Relaxed point defects in Cd3Ga2S6 (Fdd2)

Each is one defect in a periodic cell, named by the atoms that it adds and removes. Nearby atoms may have rearranged, and its site needn't be the most stable one. Unless it was free, the lattice is the bulk crystal's, which may come from another functional.

P in place of one S atom (Cd18Ga12PS35, charge +1), loosely relaxed in r2SCAN:
66
Lattice="0 0 -10.9775 0 11.852 -5.4887 11.9029 0 -5.4887" pbc="T T T"
Cd 9.995 9.936 -19.146
S 7.779 9.998 -17.934
S 11.681 6.165 -17.793
Ga 7.935 11.704 -16.527
Cd 7.911 7.971 -16.424
S 10.015 0.132 -15.155
S 5.735 7.672 -15.153
S 1.816 11.719 -15.203
S 9.807 3.804 -15.079
S 2.127 8.045 -15.117
S 10.095 8.087 -15.131
S 9.784 11.708 -15.077
S 6.225 4.127 -15.014
Cd 5.967 1.918 -13.865
Cd 5.891 9.823 -13.918
Ga 9.918 1.853 -13.757
Ga 1.973 9.997 -13.77
Cd 10.038 6.017 -13.659
Ga 9.783 9.763 -13.698
Cd 1.894 5.88 -13.644
S 3.826 2.216 -12.355
S 11.627 2.249 -12.356
S 4.101 5.883 -12.421
S 7.835 6.05 -12.444
S 3.836 10.001 -12.353
S 8.049 1.821 -12.321
S 0.262 9.679 -12.344
S 7.932 9.704 -12.313
S 11.436 10.172 -12.219
Cd 11.841 0.051 -11.219
Cd 0 3.972 -11.122
Ga 4.008 4.183 -10.999
Ga 7.986 7.715 -10.985
Cd 7.876 4.048 -10.9
Cd 4.205 7.849 -10.884
Cd 4.037 0.35 -10.627
S 10.067 4.071 -9.65
S 6.238 0.167 -9.587
S 5.712 3.719 -9.627
S 2.111 4.214 -9.583
S 9.883 7.734 -9.591
S 5.638 11.589 -9.564
S 6.343 8.064 -9.537
P 2.688 8.151 -8.875
Cd 1.203 10.038 -8.494
Cd 5.994 5.874 -8.362
Cd 1.851 1.944 -8.162
Ga 9.979 5.786 -8.238
Cd 9.962 2.062 -8.118
Ga 2.088 6.042 -8.064
S 3.871 9.153 -7.362
S 4.078 1.781 -6.972
S 7.758 2.088 -6.907
S 0.256 5.721 -6.828
S 8.089 5.749 -6.822
S 3.963 5.754 -6.707
Cd 0.045 7.933 -5.688
Ga 4 7.777 -5.573
Ga 3.973 0.095 -5.532
Ga 7.909 3.794 -5.487
Cd 7.795 0.065 -5.377
Cd 4.088 3.637 -5.264
S 2.037 0.271 -4.16
S 1.828 3.855 -4.176
Ga 1.883 2.173 -2.746
S 0.216 1.767 -1.321

P in place of one S atom (Cd18Ga12PS35, atomic moments summing to 0.5 μB), relaxed in r2SCAN:
66
Lattice="0 0 -10.9775 0 11.852 -5.4887 11.9029 0 -5.4887" pbc="T T T"
Cd 10.01 9.978 -19.101
S 7.799 10.011 -17.895
S 11.647 6.153 -17.815
Ga 3.994 8.037 -16.47
Ga 7.918 11.71 -16.468
Cd 7.85 7.986 -16.375
Cd 4.06 11.759 -16.39
S 10.063 0.135 -15.151
S 1.858 11.712 -15.16
S 9.779 3.77 -15.112
S 6.207 4.158 -15.074
S 5.71 7.69 -15.068
S 10.04 8.004 -15.13
S 9.817 11.688 -15.065
S 2.125 8.064 -15.022
Cd 5.968 1.97 -13.872
Cd 5.951 9.878 -13.868
Ga 9.939 1.848 -13.741
Ga 9.947 9.718 -13.715
Ga 1.976 10.026 -13.713
Cd 1.883 5.837 -13.625
Cd 9.87 5.946 -13.639
S 4.09 5.788 -12.42
S 7.693 6.071 -12.395
S 8.061 1.827 -12.312
S 3.856 2.122 -12.345
S 11.666 2.247 -12.347
S 0.253 9.701 -12.307
S 8.048 9.73 -12.315
S 3.86 10.023 -12.301
S 11.654 10.073 -12.301
Cd 0.002 3.961 -11.133
Ga 4.004 4.075 -11.007
Ga 7.885 7.774 -10.974
Cd 7.836 4.046 -10.884
Cd 4.035 7.791 -10.871
S 10.05 4.104 -9.68
S 6.195 0.215 -9.585
S 5.702 3.724 -9.581
S 2.118 4.057 -9.612
S 1.836 7.721 -9.641
S 6.172 8.13 -9.569
S 5.722 11.635 -9.578
S 9.764 7.768 -9.543
Cd 5.952 5.924 -8.4
Cd 1.911 1.874 -8.156
Cd 10.002 2.067 -8.164
Ga 9.929 5.8 -8.24
Ga 1.995 5.987 -8.23
Cd 1.878 9.753 -8.132
S 7.785 2.091 -6.964
S 4.102 1.835 -6.912
P 0.135 5.797 -6.901
S 4.093 9.733 -6.928
S 8.039 5.766 -6.835
S 3.888 6.063 -6.818
Cd 0.012 0.054 -5.639
Cd 0.008 7.894 -5.552
Ga 4.001 0.132 -5.487
Ga 7.89 3.788 -5.533
Cd 7.86 0.096 -5.402
Cd 4.067 3.859 -5.391
S 1.842 3.828 -4.2
S 2.101 0.142 -4.081
Ga 1.957 2.113 -2.774
S 0.241 1.771 -1.371

P in place of one S atom (Cd18Ga12PS35, charge +3), loosely relaxed in r2SCAN:
66
Lattice="0 0 -10.9775 0 11.852 -5.4887 11.9029 0 -5.4887" pbc="T T T"
Cd 10.158 9.982 -19.148
S 7.946 10.061 -17.933
S 11.601 6.062 -17.758
Cd 7.466 7.97 -16.789
Cd 11.848 3.825 -16.616
Ga 7.977 11.739 -16.467
Ga 3.946 8.046 -16.45
S 10.124 0.092 -15.225
S 1.874 11.771 -15.197
S 9.752 3.728 -15.083
S 6.138 4.201 -15.08
S 5.713 7.664 -15.065
S 10.47 7.787 -15.046
S 2.12 8.084 -15.031
S 9.908 11.619 -15.039
Cd 5.94 2.017 -13.859
Cd 6.065 9.895 -13.948
Ga 9.952 1.774 -13.762
Ga 9.969 9.688 -13.806
Ga 2.004 10.082 -13.765
Cd 1.811 5.88 -13.592
Cd 9.907 5.727 -13.443
S 4.017 5.806 -12.414
S 7.694 6.049 -12.381
S 3.934 10.118 -12.394
S 8.071 1.806 -12.331
S 11.64 2.12 -12.328
S 3.84 2.19 -12.299
S 0.35 9.607 -12.335
S 8.215 9.67 -12.346
Cd 4.517 7.902 -11.308
Cd 0.036 11.791 -11.174
Ga 7.993 7.726 -10.957
Ga 3.938 4.134 -10.938
Cd 7.8 3.99 -10.846
Cd 4.163 0.069 -10.733
S 5.644 3.748 -9.555
S 10.017 4.054 -9.647
S 1.999 4.237 -9.576
S 6.255 8.185 -9.577
S 5.729 11.671 -9.597
S 6.339 0.273 -9.513
S 9.808 7.727 -9.501
P 0.659 8.197 -9.137
Cd 5.828 5.96 -8.448
Cd 1.876 1.96 -8.153
Ga 9.893 5.73 -8.2
Ga 1.595 6.091 -8.151
Cd 10.007 2.053 -8.099
Cd 2.345 10.594 -7.866
S 0.198 9.308 -7.304
S 4.12 1.949 -6.997
S 7.778 2.085 -6.939
S 7.964 5.731 -6.87
S 3.669 6.229 -6.949
S 4.347 9.822 -6.788
S 0.11 5.379 -6.648
Ga 4.107 0.257 -5.573
Ga 7.831 3.771 -5.491
Cd 4.014 3.968 -5.46
Cd 7.888 0.107 -5.38
Cd 0.014 7.486 -5.368
S 2.153 0.357 -4.204
S 1.826 3.93 -4.196
Ga 1.969 2.258 -2.765
S 0.285 1.664 -1.4

P in place of one S atom (Cd18Ga12PS35, charge +2, atomic moments summing to 0.6 μB), relaxed in r2SCAN:
66
Lattice="0 0 -10.9775 0 11.852 -5.4887 11.9029 0 -5.4887" pbc="T T T"
Cd 9.987 9.95 -19.136
S 7.767 10.001 -17.923
S 11.663 6.173 -17.783
Cd 11.882 3.968 -16.619
Ga 7.953 11.709 -16.519
Cd 7.944 7.969 -16.434
S 10.039 0.122 -15.167
S 5.753 7.668 -15.162
S 1.84 11.736 -15.211
S 9.805 3.807 -15.074
S 2.12 8.054 -15.124
S 10.113 8.072 -15.126
S 9.806 11.694 -15.071
S 6.23 4.125 -14.99
Cd 5.986 1.905 -13.853
Cd 5.922 9.82 -13.931
Ga 9.927 1.847 -13.772
Ga 1.966 10.021 -13.775
Cd 1.841 5.877 -13.661
Cd 10.001 6.008 -13.652
Ga 9.791 9.75 -13.698
S 11.618 2.263 -12.354
S 4.041 5.905 -12.41
S 7.805 6.055 -12.422
S 3.846 10.027 -12.371
S 8.065 1.814 -12.321
S 3.839 2.229 -12.349
S 0.267 9.674 -12.344
S 7.947 9.705 -12.295
S 11.486 10.133 -12.253
Cd 11.823 0.056 -11.246
Ga 4.012 4.184 -11.005
Ga 7.971 7.724 -10.969
Cd 4.246 7.905 -10.977
Cd 7.898 4.034 -10.905
Cd 4.091 0.502 -10.478
S 5.715 3.696 -9.648
S 10.081 4.073 -9.649
S 2.11 4.187 -9.588
S 9.853 7.74 -9.576
S 5.65 11.582 -9.566
S 6.305 0.185 -9.527
S 6.279 8.045 -9.517
P 2.674 8.103 -8.832
Cd 1.235 10.159 -8.538
Cd 6.024 5.817 -8.363
Ga 9.968 5.778 -8.232
Cd 1.844 1.934 -8.134
Cd 9.96 2.058 -8.118
Ga 2.102 5.937 -8.039
S 3.75 9.116 -7.368
S 4.099 1.805 -6.988
S 7.754 2.096 -6.908
S 0.245 5.714 -6.832
S 8.086 5.743 -6.814
S 3.982 5.729 -6.704
Cd 0.018 7.911 -5.668
Ga 4.013 0.121 -5.549
Ga 7.904 3.786 -5.473
Ga 3.988 7.71 -5.525
Cd 7.812 0.08 -5.376
Cd 4.102 3.617 -5.226
S 2.056 0.321 -4.21
S 1.83 3.854 -4.178
Ga 1.884 2.192 -2.722
S 0.216 1.757 -1.317

P in place of one S atom (Cd36Ga24PS71, charge -1), relaxed in r2SCAN:
132
Lattice="-11.9029 -7.9013 5.4887 -11.9029 7.9013 5.4887 -11.9029 3.9507 -10.9775" pbc="T T T"
S -13.747 4.08 -9.666
Cd -13.782 2.057 -8.14
S -19.64 1.817 -6.922
S -15.986 2.095 -6.926
S -11.642 1.757 -6.835
S -15.754 5.775 -6.829
S -19.943 6.089 -6.834
Cd -11.902 3.944 -5.642
Ga -19.826 0.134 -5.486
Ga -15.893 3.8 -5.502
Ga -19.83 8.033 -5.494
Cd -15.975 0.087 -5.385
Cd -19.863 3.828 -5.276
P -22.157 3.812 -4.366
S -21.951 -4.082 -4.169
S -10.058 -0.121 -4.16
S -13.76 0.131 -4.169
S -25.683 4.081 -4.151
S -18.104 -0.216 -4.075
S -25.891 -0.148 -4.076
S -21.699 0.116 -4.078
S -13.992 3.797 -4.078
S -9.812 4.096 -4.069
S -17.601 4.162 -4.119
S -18.102 7.682 -4.094
S -25.899 7.751 -4.083
S -21.699 8.053 -4.061
Cd -17.904 1.997 -2.894
Ga -25.765 -2.116 -2.751
Ga -21.887 2.221 -2.819
Cd -21.933 5.682 -2.759
Ga -21.831 10.01 -2.756
Cd -21.901 -2.049 -2.664
Cd -13.795 -1.894 -2.655
Ga -13.878 1.832 -2.745
Ga -25.753 5.789 -2.726
Cd -10.016 1.89 -2.634
Cd -25.65 2.063 -2.615
Cd -13.805 6.004 -2.646
S -19.705 -2.105 -1.413
S -16.004 -1.849 -1.434
S -31.608 1.847 -1.426
S -7.804 1.849 -1.422
S -27.893 2.107 -1.434
S -19.741 5.796 -1.42
S -16.015 6.056 -1.433
S -11.654 -2.189 -1.341
S -24.05 -1.767 -1.347
S -23.534 1.727 -1.31
S -15.774 1.821 -1.341
S -19.964 2.131 -1.32
S -12.164 2.192 -1.337
S -11.656 5.709 -1.343
S -27.667 5.775 -1.327
S -31.854 6.061 -1.34
S -24.051 6.162 -1.329
S -19.944 10.025 -1.324
Cd -23.795 3.947 -0.191
Cd -11.896 0.001 -0.138
Ga -19.824 -3.811 0
Ga -15.895 -0.143 -0.012
Ga -7.917 0.138 -0.002
Ga -27.792 3.805 -0.004
Ga -19.819 4.084 -0.013
Ga -15.897 7.757 -0.007
Cd -15.971 -3.867 0.091
Cd -19.755 -0.055 0.078
Cd -27.869 0.087 0.089
Cd -4.052 0.09 0.098
Cd -31.654 3.864 0.098
Cd -7.837 3.869 0.105
Cd -15.984 4.033 0.088
Cd -19.761 7.795 0.087
S -10.052 -4.063 1.336
S -13.763 -3.831 1.297
S -21.954 -0.132 1.325
S -25.664 0.123 1.32
S -10.05 3.833 1.305
S -13.768 4.09 1.297
S -18.108 -4.17 1.405
S -14.003 -0.152 1.401
S -6.197 -0.211 1.395
S -17.605 0.209 1.398
S -9.801 0.154 1.412
S -18.107 3.737 1.411
S -25.896 3.796 1.408
S -21.716 4.104 1.416
S -29.506 4.16 1.402
S -14.004 7.751 1.41
S -17.609 8.118 1.397
Cd -17.851 -1.976 2.597
Cd -29.763 1.965 2.59
Cd -5.962 1.98 2.611
Cd -17.857 5.927 2.594
Ga -13.862 -2.128 2.726
Ga -21.843 -1.835 2.743
Ga -25.772 1.833 2.736
Ga -9.917 2.131 2.738
Ga -13.867 5.781 2.737
Ga -21.846 6.065 2.738
Cd -13.79 -5.835 2.84
Cd -21.914 1.898 2.832
Cd -13.804 2.07 2.822
Cd -10.002 5.842 2.844
Cd -9.959 -2.046 2.902
S -11.654 -6.132 4.143
S -15.996 -5.793 4.06
S -15.754 -2.126 4.149
S -12.158 -1.76 4.126
S -11.662 1.787 4.109
S -19.713 1.852 4.067
S -16.006 2.102 4.054
S -24.059 2.188 4.143
S -12.154 6.134 4.141
S -19.949 -1.824 4.155
S -27.666 1.822 4.152
S -15.756 5.778 4.154
S -19.952 6.074 4.156
Cd -23.81 -0.001 5.342
Cd -11.865 -3.932 5.362
Cd -11.875 3.948 5.366
Ga -15.874 -4.089 5.487
Ga -19.824 0.143 5.485
Ga -15.884 3.804 5.481
Cd -15.964 0.087 5.594
Cd -19.753 3.869 5.601
S -17.591 -3.735 6.885
S -18.113 -0.214 6.888
S -21.717 0.153 6.894
S -17.596 4.161 6.885
Cd -17.854 1.976 8.096
Ga -21.841 2.121 8.232
